Relaxed structures from a DFT study of the gas-phase protolysis ZnCl2 + CH3OH → Zn(CH3O)Cl + HCl

They can include metastable forms and fragments. Learned potentials proposed many of the starting structures.

A free molecule (1 C, 1 Cl, 3 H, 1 O and 1 Zn atoms, singlet), relaxed in ωB97X-D3(BJ):
7
pbc="F F F"
Zn -1.167 0.814 -0.972
C 0.756 -0.618 0.535
H 0.159 -0.672 1.465
H 1.472 0.219 0.638
H 1.343 -1.55 0.463
O -0.049 -0.504 -0.619
Cl -2.516 2.31 -1.51

The reactants' complex (1 C, 2 Cl, 4 H, 1 O and 1 Zn atoms, singlet), relaxed in ωB97X-D3(BJ):
9
pbc="F F F"
Zn 1.537 -0.795 0.731
Cl 1.13 -2.411 2.062
Cl 2.742 0.653 -0.26
C -0.896 0.752 -0.63
H -0.02 1.263 -1.048
H -1.586 0.471 -1.44
H -1.401 1.416 0.089
O -0.401 -0.425 0.029
H -1.103 -0.923 0.468
